Relaxed structures: Zn0.9375Mg0.0625Se/AlAs0.25P0.75 on GaAs0.4375P0.5625(110)

Each layer is strained to the substrate's lattice, and an alloy is one quasirandom cell.

Bulk AlAs0.25P0.75, strained in its (110) plane (16 Al, 4 As and 12 P atoms), relaxed in r2SCAN+rVV10:
32
Lattice="7.8206 0 0 0 11.06 0 0 0 7.7799" pbc="T T T"
Al 7.777 11.056 0.931
Al 3.954 0.032 0.97
As 1.961 4.161 0.964
P 5.859 4.159 0.964
Al 3.957 5.562 0.967
Al 7.773 5.553 0.973
As 1.963 9.67 0.966
P 5.857 9.666 0.966
P 3.933 1.395 2.924
As 7.801 1.396 2.923
Al 5.826 2.82 2.92
P 3.933 6.903 2.926
P 7.797 6.902 2.926
Al 1.955 8.221 2.917
Al 5.865 8.302 2.924
Al 1.998 2.766 2.959
Al 3.961 0.023 4.865
P 1.962 4.163 4.871
P 5.859 4.161 4.87
Al 3.919 5.526 4.869
Al 7.812 5.517 4.862
As 1.964 9.67 4.868
P 5.857 9.666 4.869
Al 7.771 11.047 4.903
P 3.931 1.396 6.801
P 7.799 1.398 6.801
Al 1.957 2.731 6.767
Al 5.863 2.784 6.805
P 3.933 6.903 6.799
P 7.797 6.902 6.799
Al 1.96 8.212 6.808
Al 5.859 8.293 6.801

A superlattice of the two layers (32 Al, 8 As, 2 Mg, 24 P, 32 Se and 30 Zn atoms), relaxed in r2SCAN:
128
Lattice="7.8206 0 0 0 11.06 0 0 0 31.9063" pbc="T T T"
Zn 0.002 0.084 0.902
Zn 3.908 0.082 0.885
Zn 3.915 5.591 0.913
Zn 7.815 5.603 0.899
Se 1.952 4.106 1.011
Se 5.868 4.101 1.029
Se 1.955 9.636 1.044
Se 5.866 9.641 0.99
Se 0.006 1.301 3.036
Se 3.905 1.302 3.024
Zn 1.955 2.726 3.038
Se 0.001 6.82 3.04
Se 3.909 6.819 3.046
Zn 5.865 8.246 3.004
Zn 5.866 2.715 3.06
Zn 1.955 8.251 3.071
Se 5.865 9.638 4.991
Se 1.955 4.044 5.077
Se 5.865 4.056 5.094
Zn 0.006 5.474 5.077
Zn 3.904 5.474 5.082
Se 1.955 9.595 5.103
Zn 0.009 11.037 5.075
Zn 3.901 11.039 5.064
Se 3.912 1.289 7.132
Se 7.819 1.292 7.135
Zn 1.956 2.721 7.129
Zn 5.865 2.725 7.143
Se 0.04 6.776 7.134
Se 3.871 6.777 7.136
Zn 1.955 8.244 7.137
Mg 5.866 8.279 7.106
Se 1.955 4.048 9.176
Se 5.865 4.057 9.188
Zn 0.006 5.477 9.193
Zn 3.904 5.476 9.192
Se 1.955 9.591 9.172
Se 5.865 9.628 9.228
Zn 0.007 11.031 9.192
Zn 3.903 11.032 9.194
Se 0.007 1.313 11.22
Se 3.903 1.311 11.228
Zn 1.956 2.732 11.213
Zn 5.865 2.724 11.231
Se 0.003 6.818 11.233
Se 3.907 6.818 11.231
Zn 5.865 8.243 11.214
Zn 1.955 8.257 11.209
Zn 3.905 5.439 13.246
Se 1.955 9.589 13.25
Se 5.866 9.629 13.201
Zn 0.009 11.03 13.246
Se 1.954 4.02 13.268
Se 5.866 4.035 13.282
Zn 0.005 5.443 13.254
Zn 3.903 11.029 13.261
Se 3.932 1.32 15.327
Se 7.799 1.32 15.304
Se 0.033 6.797 15.309
Se 3.878 6.8 15.292
Zn 1.959 8.318 15.348
Zn 1.956 2.782 15.397
Zn 5.864 2.849 15.442
Mg 5.863 8.354 15.371
As 1.963 4.179 17.339
P 5.857 4.203 17.331
As 1.964 9.703 17.295
Al 3.946 0.034 17.412
Al 7.786 5.534 17.395
Al 3.944 5.551 17.38
P 5.853 9.747 17.408
Al 7.782 11.055 17.358
P 3.927 1.463 19.302
As 7.808 1.466 19.288
Al 1.998 2.829 19.344
Al 5.825 2.878 19.286
P 3.933 6.961 19.283
P 7.797 6.96 19.285
Al 1.955 8.277 19.259
Al 5.865 8.362 19.311
Al 3.96 0.074 21.233
P 5.859 4.218 21.239
Al 3.919 5.584 21.233
Al 7.812 5.576 21.228
As 1.963 9.72 21.222
Al 7.771 0.04 21.264
P 1.961 4.225 21.252
P 5.857 9.718 21.258
Al 1.957 2.789 23.141
P 3.929 1.453 23.164
P 7.801 1.453 23.162
Al 5.863 2.839 23.171
P 3.932 6.96 23.163
P 7.798 6.96 23.163
Al 1.96 8.272 23.172
Al 5.86 8.348 23.182
Al 3.953 0.089 25.111
Al 7.778 0.055 25.075
As 1.96 4.217 25.12
P 5.859 4.217 25.11
Al 3.956 5.618 25.109
Al 7.774 5.609 25.113
As 1.963 9.727 25.118
P 5.857 9.727 25.118
P 3.934 1.454 27.059
As 7.8 1.454 27.068
Al 1.997 2.821 27.113
Al 5.826 2.88 27.068
P 3.934 6.963 27.064
P 7.797 6.963 27.06
Al 1.955 8.279 27.075
Al 5.866 8.363 27.07
Al 3.955 0.088 28.999
P 1.962 4.23 29.022
P 5.859 4.231 29.02
Al 3.914 5.595 29.011
Al 7.817 5.583 28.997
As 1.964 9.733 29.035
P 5.856 9.73 29.015
Al 7.775 0.05 29.052
P 3.916 1.455 30.921
P 7.815 1.455 30.941
Al 1.956 2.767 30.881
Al 5.865 2.776 30.891
P 3.918 6.95 30.944
P 7.813 6.954 30.924
Al 5.861 8.278 30.88
Al 1.959 8.248 30.951
